Relaxed crystal structures

LaPdBiSb (P4/nmm), relaxed in r2SCAN:
{"group": "P4/nmm", "origin": 2, "cell": {"a": 4.599, "c": 10.195}, "sites": [["La", "2c", 0.25, 0.25, 0.237], ["Pd", "2a", 0.75, 0.25, 0], ["Sb", "2c", 0.25, 0.25, 0.86], ["Bi", "2b", 0.75, 0.25, 0.5]]}

LaRhBiSb (P4/nmm), relaxed in r2SCAN:
{"group": "P4/nmm", "origin": 2, "cell": {"a": 4.516, "c": 10.341}, "sites": [["La", "2c", 0.25, 0.25, 0.238], ["Rh", "2a", 0.75, 0.25, 0], ["Sb", "2c", 0.25, 0.25, 0.8638], ["Bi", "2b", 0.75, 0.25, 0.5]]}

LaPtBiSb (P4/nmm), relaxed in r2SCAN:
{"group": "P4/nmm", "origin": 2, "cell": {"a": 4.64, "c": 10.067}, "sites": [["La", "2c", 0.25, 0.25, 0.235], ["Pt", "2a", 0.75, 0.25, 0], ["Sb", "2c", 0.25, 0.25, 0.8606], ["Bi", "2b", 0.75, 0.25, 0.5]]}
